Relaxed structures: amorphous Zr56Ba44 oxide

A learned potential made each cell by melting and quenching, and DFT then relaxed it at 0 K.

A cell of the glass, with its volume free (Ba17O61Zr22), relaxed in r2SCAN+rVV10:
100
Lattice="11.8019 0 0 0 11.8019 0 0 0 11.8019" pbc="T T T"
Ba 9.73 0.339 0.112
Zr 1.483 10.146 0.101
Zr 4.277 8.252 0.525
O 2.13 8.188 0.665
Ba 8.398 4.796 0.772
O 11.48 9.527 0.843
O 4.612 0.731 0.921
O 1.227 5.511 0.878
O 6.132 7.36 1.031
O 1.206 2.834 1.086
Ba 3.84 3.351 1.544
O 6.549 3.331 1.779
Zr 0.947 1.057 2.01
O 10.559 5.091 2.002
O 4.7 9.749 2.067
O 1.79 10.814 2.14
Zr 1.948 6.846 2.217
Ba 7.365 9.466 2.26
O 11.054 11.6 2.386
Zr 0.462 4.211 2.523
O 3.949 7.211 2.481
O 0.007 7.43 2.521
Zr 3.997 11.611 2.66
Zr 0.054 9.492 2.858
O 2.679 1.335 2.988
O 8.705 1.502 2.986
O 2.191 5.064 3.249
Zr 6.724 2.06 3.29
O 9.716 8.625 3.317
O 5.86 0.306 3.356
O 11.728 2.286 3.352
Ba 5.982 5.74 3.492
O 8.46 5.764 3.587
Zr 10.268 6.57 3.638
O 1.912 8.523 3.814
Zr 9.972 0.275 4.03
O 4.93 3.176 3.982
Zr 4.094 8.672 4.023
O 11.559 5.089 4.428
O 6.057 8.307 4.426
O 3.981 10.616 4.52
O 8.492 10.823 4.546
Ba 9.564 3.516 4.585
O 11.265 10.35 4.661
O 7.229 2.329 5.255
Zr 9.507 9.163 5.391
O 10.498 7.38 5.572
O 10.428 1.196 5.755
Ba 1.484 6.651 5.838
Zr 4.442 3.289 5.938
O 3.988 7.756 5.914
Ba 1.864 10.842 5.87
Ba 6.201 11.654 5.972
O 6.071 4.623 6.402
O 7.976 8.313 6.425
O 3.357 1.584 6.51
Ba 0.902 2.697 6.463
O 2.98 4.436 6.581
Zr 5.982 8.003 6.632
O 9.37 3.74 7.12
O 9.798 10.254 7.142
Zr 7.362 3.113 7.209
O 1.177 8.775 7.366
O 5.636 9.7 7.442
Zr 9.97 0.484 7.649
O 0.265 11.622 7.59
O 5.42 2.468 7.714
O 8.084 1.165 7.86
Ba 9.028 6.376 7.896
Zr 11.454 9.545 8.392
O 6.37 7.169 8.532
Zr 3.76 1.534 8.714
O 10.978 1.925 8.789
Ba 4.707 5.1 8.829
O 1.737 2.161 8.867
Ba 3.458 9.125 8.929
O 2.681 11.601 8.887
O 7.692 3.961 9.034
O 10.33 8.152 9.106
Zr 9.697 3.419 9.331
Ba 7.92 9.737 9.263
Zr 0.818 0.439 9.443
O 10.378 11.252 9.504
O 5.245 0.347 9.682
O 10.835 4.942 9.742
O 0.924 9.925 9.971
O 3.925 2.966 10.149
Ba 1.409 4.013 10.612
O 4.144 7.092 10.682
Ba 6.489 2.479 10.85
Zr 6.486 6.997 10.805
O 5.838 9.163 10.918
O 6.171 5.087 11.024
O 8.44 7.11 10.991
O 9.178 2.706 11.108
O 3.502 10.107 11.445
Zr 5.361 11.163 11.374
Ba 11.025 7.177 11.471
O 0.848 0.373 11.631
O 7.316 11.335 11.787

A cell of the glass, with its volume free (Ba17O61Zr22), relaxed in r2SCAN+rVV10:
100
Lattice="11.7681 0 0 0 11.7681 0 0 0 11.7681" pbc="T T T"
Zr 6.291 7.65 0.025
O 4.563 0.54 0.205
O 1.825 10.998 0.172
O 8.349 3.456 0.334
Zr 0.563 9.315 0.267
O 5.859 2.739 0.534
O 1.058 5.626 0.459
O 2.822 2.415 0.729
O 11.049 7.564 0.689
Zr 7.457 1.59 0.968
O 2.074 8.119 0.982
Ba 0.412 3.202 1.188
Ba 9.239 9.619 1.187
O 7.038 11.337 1.317
O 4.607 7.172 1.442
O 6.458 5.49 1.533
Zr 3.114 0.375 1.74
O 4.739 10.258 1.679
Ba 9.156 5.571 1.882
O 7.078 8.234 1.901
Ba 3.957 4.31 2.049
Zr 0.879 6.752 2.189
Zr 3.451 8.698 2.296
O 11.646 9.607 2.31
O 1.235 1.013 2.638
O 8.179 1.821 2.806
Zr 6.483 10.073 2.91
O 2.493 10.502 2.935
O 10.601 3.744 3.129
O 1.55 4.946 3.089
Zr 6.043 6.805 3.125
O 4.068 1.307 3.191
O 11.078 6.45 3.38
O 2.323 7.584 3.545
Zr 0.439 11.112 3.48
O 8.477 9.786 3.577
O 5.116 8.601 3.794
O 10.377 0.365 4.153
Zr 9.487 2.542 4.308
O 7.642 6.669 4.306
O 5.24 5.393 4.369
Zr 0.126 4.806 4.622
O 6.521 11.195 4.555
Ba 6.048 2.074 4.693
O 8.118 3.912 4.819
Ba 2.274 1.979 4.968
Zr 8.666 11.233 4.997
Ba 3.795 10.584 5.216
Ba 9.724 7.802 5.3
O 1.013 10.852 5.328
O 11.021 3.138 5.628
Ba 3.135 6.24 5.702
O 8.393 1.315 5.78
O 1.82 4.225 5.758
Zr 7.019 5.304 5.849
O 11.669 6.24 5.986
O 9.463 10.309 6.524
O 4.695 0.78 6.59
O 6.023 3.757 6.839
Ba 11.177 0.772 6.907
O 8.562 5.945 7.038
O 1.998 1.299 7.321
O 6.051 6.289 7.439
O 3.186 10.246 7.715
Ba 10.55 4.738 7.771
Ba 0.932 8.987 7.787
Zr 3.583 0.441 8.194
Ba 7.041 1.638 8.158
O 3.527 5.523 8.231
Ba 5.152 8.667 8.43
Ba 1.899 3.61 8.462
O 7.573 8.426 8.467
O 9.607 2.365 8.578
Zr 5.259 4.682 8.576
O 4.523 2.581 8.926
O 0.151 11.091 8.85
Zr 7.887 6.607 8.966
O 0.812 5.785 9.259
O 9.87 7.088 9.335
Ba 9.308 9.978 9.314
O 7.264 4.266 9.473
O 5.363 11.414 9.493
O 2.529 1.186 9.992
O 5.784 6.459 10.065
O 0.736 8.319 10.286
Zr 0.715 0.208 10.505
Zr 9.608 2.679 10.487
Zr 11.346 6.409 10.645
O 10.455 4.532 10.738
Ba 2.985 6.647 10.699
O 11.372 1.806 10.923
O 4.589 4.335 10.885
O 8.297 1.077 10.951
Zr 4.13 2.24 10.98
O 4.713 8.879 11.001
O 7.25 9.363 11.171
O 7.919 6.415 11.266
O 10.992 10.673 11.34
Zr 6.691 4.567 11.424
Zr 5.604 10.653 11.356

A cell of the glass, with its volume free (Ba17O61Zr22), relaxed in r2SCAN+rVV10:
100
Lattice="11.9425 0 0 0 11.9425 0 0 0 11.9425" pbc="T T T"
O 2.416 10.752 0.338
O 7.521 11.049 0.415
O 8.509 1.718 0.615
Ba 1.414 3.926 1.024
O 0.387 6.365 1.185
Zr 3.997 6.767 1.235
Zr 6.893 0.864 1.297
O 8.294 5.536 1.34
O 5.92 7.103 1.408
Zr 10.361 5.761 1.634
Ba 7.767 8.925 1.799
Ba 0.682 8.968 1.796
O 5.074 11.512 1.823
O 2.195 1.58 2.015
O 10.104 7.794 2.147
Zr 3.122 11.815 2.222
Ba 10.315 1.42 2.276
O 10.893 3.853 2.282
O 3.345 5.268 2.365
O 3.055 7.941 2.595
O 6.21 2.318 2.679
O 7.665 0.131 3.234
O 2.043 10.603 3.307
Ba 7.521 4.5 3.702
O 1.141 4.714 3.729
Zr 2.151 6.445 3.718
O 10.185 5.828 3.859
O 10.14 9.962 3.884
O 4.07 0.432 4.233
Ba 2.946 3.002 4.218
Zr 10.535 7.865 4.169
Zr 5.928 1.167 4.284
O 0.565 7.698 4.282
Zr 11.264 4.062 4.431
O 7.195 9.273 4.393
Ba 4.224 9.359 4.501
Zr 8.561 10.974 4.741
O 9.449 3.186 4.922
Ba 0.258 11.564 4.93
O 0.361 2.334 5.057
O 5.348 2.731 5.34
O 3.232 6.638 5.275
O 9.785 0.453 5.391
O 6.969 6.33 5.409
O 9.604 7.691 5.89
O 7.041 0.37 5.959
Zr 7.53 8.073 6.043
O 11.832 4.679 6.338
Zr 8.905 2 6.646
O 8.493 10.054 6.632
O 3.119 10.361 6.725
O 0.271 9.7 6.86
Ba 5.516 4.887 7.042
Zr 0.474 2.797 7.144
O 7.737 3.472 7.136
Ba 1.347 6.926 7.079
Ba 4.091 1.265 7.222
O 2.481 3.361 7.186
O 5.855 8.84 7.156
O 1.174 0.754 7.321
Ba 9.535 5.327 7.348
O 10.442 2.658 7.725
Zr 7.368 11.234 7.828
Zr 1.415 10.846 7.932
O 8.109 7.385 7.999
Zr 4.315 9.685 8.18
O 8.537 0.718 8.446
O 3.418 5.754 8.405
Ba 10.319 8.958 8.351
O 5.437 11.367 8.454
O 4.66 3.176 9.01
O 11.389 6.683 8.979
O 2.669 8.4 8.968
O 0.797 3.151 9.228
Zr 2.606 3.995 9.224
O 7.843 9.985 9.394
O 3.001 10.928 9.44
Zr 7.02 8.072 9.462
O 5.922 6.332 9.636
O 0.418 10.626 9.688
O 5.077 8.725 9.885
Zr 3.94 6.846 9.982
O 1.945 5.624 10.492
Ba 9.587 3.115 10.62
Zr 1.976 9.495 10.69
Zr 0.138 6.469 10.827
Ba 1.408 1.02 10.915
Zr 5.152 3.26 10.925
Ba 9.452 11.594 10.868
O 3.077 3.104 11.046
O 7.029 4.086 11.059
O 7.877 7.554 11.185
O 0.314 8.46 11.181
Ba 5.16 10.939 11.233
O 10.596 5.271 11.515
O 5.646 1.501 11.647
O 4.666 5.42 11.633
O 3.144 7.91 11.654
O 11.175 1.311 11.838
Zr 6.903 5.917 11.859

A cell of the glass, with its volume free (Ba17O61Zr22), relaxed in r2SCAN+rVV10:
100
Lattice="11.7801 0 0 0 11.7801 0 0 0 11.7801" pbc="T T T"
O 3.673 0.076 0.185
O 1.009 4.706 0.194
Zr 7.604 0.97 0.302
O 7.284 2.989 0.368
O 4.208 9.035 0.422
Zr 5.614 4.205 0.494
Zr 10.45 11.181 0.482
O 6.419 5.959 0.681
O 3.668 4.951 0.759
Zr 5.02 10.706 1.098
Ba 2.607 2.016 1.284
O 11.524 2.745 1.47
O 9.325 0.921 1.553
O 9.703 9.781 1.718
Ba 9.111 4.027 1.8
O 6.354 0.638 1.878
O 10.42 6.432 1.976
O 0.175 11.501 1.957
Ba 4.313 7.072 2.177
Ba 8.101 7.609 2.182
O 5.016 3.183 2.315
Ba 0.183 8.761 2.444
O 5.78 9.493 2.682
Ba 0.507 4.883 2.861
Zr 11.473 1.394 3
O 4.146 11.729 3.201
Ba 8.093 11.014 3.286
Zr 5.381 1.583 3.432
O 2.761 9.126 3.357
O 1.475 2.191 3.535
O 6.855 5.926 3.838
O 2.394 6.307 3.758
O 10.378 3.104 4.027
Zr 4.492 9.878 4.173
O 6.981 1.412 4.681
O 4.639 7.82 4.831
O 7.597 8.565 4.78
O 11.374 0.714 4.905
O 0.359 8.159 4.921
Zr 2.341 7.853 5.038
O 4.524 1.973 5.244
Ba 3.273 4.365 5.246
Ba 7.668 3.902 5.394
Zr 6.412 6.993 5.412
O 9.138 10.918 5.473
Ba 2.414 0.619 5.631
O 5.829 10.619 5.633
Zr 11.022 2.522 5.89
O 3.156 9.764 5.96
Ba 11.412 10.283 6.179
O 0.547 4.075 6.284
Zr 7.89 9.813 6.379
Zr 6.018 1.019 6.54
O 5.413 5.339 6.452
O 8.174 6.262 6.549
Ba 11.023 6.429 6.736
O 2.181 6.663 6.677
O 9.45 2.997 6.889
O 0.648 1.605 7.273
O 9.383 8.739 7.271
O 4.397 0.155 7.372
O 6.339 8.39 7.385
Zr 4.666 9.881 7.498
O 6.191 2.743 7.612
O 7.269 11.452 7.669
O 3.263 3.501 7.755
Zr 1.283 3.513 8.19
Zr 5.123 4.543 8.288
Zr 7.949 7.137 8.312
O 10.636 10.948 8.542
Zr 2.102 7.189 8.628
O 0.3 8.264 8.562
O 3.406 8.725 8.617
O 0.998 5.332 8.978
O 6.784 5.625 9.035
Zr 0.099 0.64 9.116
O 3.792 5.902 9.113
O 9.722 6.88 9.145
O 1.853 11.661 9.082
O 11.31 2.703 9.236
Ba 8.489 3.235 9.316
Zr 10.292 9.088 9.254
O 5.353 10.322 9.394
O 8.149 9.019 9.606
Ba 4.114 1.295 9.656
Zr 7.251 10.944 9.703
O 6.837 1.134 10.171
O 1.974 3.035 10.255
O 4.822 3.844 10.418
Ba 5.33 7.773 10.362
Zr 2.709 4.992 10.797
O 2.135 7.032 10.776
Ba 2.134 9.904 10.87
O 8.986 11.641 10.876
O 11.149 9.515 11.083
O 11.743 0.865 11.154
O 10.047 4.122 11.244
Ba 11.205 6.527 11.216
Zr 11.718 3.079 11.257
O 6.694 10.738 11.766

A cell of the glass, with its volume free (Ba17O61Zr22), relaxed in r2SCAN+rVV10:
100
Lattice="11.9745 0 0 0 11.9745 0 0 0 11.9745" pbc="T T T"
Zr 4.671 11.563 0.167
Zr 6.526 8.732 0.471
O 1.032 9.591 0.545
O 1.36 3.759 0.75
O 11.64 11.876 0.736
O 6.055 0.805 0.787
O 9.004 1.173 0.909
O 5.597 4.759 0.897
O 4.68 9.699 0.994
O 2.992 0.253 1.136
O 0.242 6.266 1.056
O 10.564 8.616 1.221
O 7.791 10.209 1.299
O 8.491 4.881 1.444
Zr 1.351 11.351 1.832
Ba 3.684 2.917 1.88
O 10.908 3.195 1.908
O 6.726 7.525 2.104
Zr 10.633 1.116 2.299
Zr 0.443 8.096 2.336
Zr 0.503 4.661 2.468
Zr 6.65 5.445 2.476
O 1.581 9.724 3.024
O 0.555 0.716 3.118
Ba 6.907 1.003 3.138
Zr 9.213 4.091 3.184
O 7.138 3.529 3.275
O 1.485 6.562 3.349
O 9.961 11.482 3.302
Ba 8.831 8.918 3.353
Ba 4.334 9.413 3.543
O 2.001 4.006 3.649
O 4.91 5.236 3.703
O 9.524 2.067 3.843
O 11.016 4.821 3.9
O 11.279 8.311 3.873
O 8.212 5.805 3.995
O 4.406 1.692 4.08
Zr 3.13 5.776 4.491
O 5.654 11.329 4.613
O 3.842 7.5 4.996
Zr 9.489 0.355 5.106
Ba 0.275 10.333 5.347
O 2.789 10.942 5.365
O 8.849 10.426 5.545
Zr 4.067 0.395 5.604
Ba 0.964 2.468 5.62
Ba 5.577 3.307 5.69
O 7.688 0.9 5.835
Ba 11.301 6.507 5.799
Ba 6.411 6.618 5.798
O 6.347 8.977 5.766
O 11.023 0.628 6.223
Zr 6.919 10.824 6.153
O 3.556 5.046 6.363
O 3.23 1.817 6.764
O 0.832 4.704 7.096
Ba 3.724 9.113 7.101
O 1.759 7.319 7.216
O 11.279 8.768 7.228
O 7.5 3.794 7.293
O 5.161 11.602 7.298
O 10.13 5.454 8.029
Zr 2.525 5.681 8.059
O 7.591 6.896 8.1
O 7.651 11.007 8.095
Ba 8.933 1.433 8.252
Zr 8.224 4.905 8.65
Ba 9.147 9.077 8.551
Zr 11.66 4.291 8.731
Zr 0.596 8.361 8.685
O 11.583 2.364 8.75
O 1.907 9.724 8.91
O 5.535 9.187 8.966
O 4.297 6.344 9.07
Zr 5.976 11.229 9.221
Ba 2.829 1.845 9.269
O 1.815 4.282 9.529
Zr 6.265 7.389 9.569
O 1.348 6.774 9.778
O 9.009 3.499 9.867
O 6.715 5.316 10.126
O 7.233 0.717 10.161
O 11.174 8.678 10.244
O 4.211 11.84 10.231
O 11.377 4.781 10.699
O 4.399 3.32 10.789
O 7.759 8.104 10.846
O 9.619 11.021 10.865
Ba 3.055 8.544 11.046
Zr 4.724 5.216 11.062
O 6.328 10.496 11.161
Ba 11.007 2.282 11.307
Zr 1.284 5.294 11.376
O 5.324 7.404 11.411
Ba 7.159 3.029 11.638
Ba 9.724 6.447 11.775
Zr 11.09 9.908 11.806
Zr 8 11.67 11.835
O 3.074 6.009 11.898
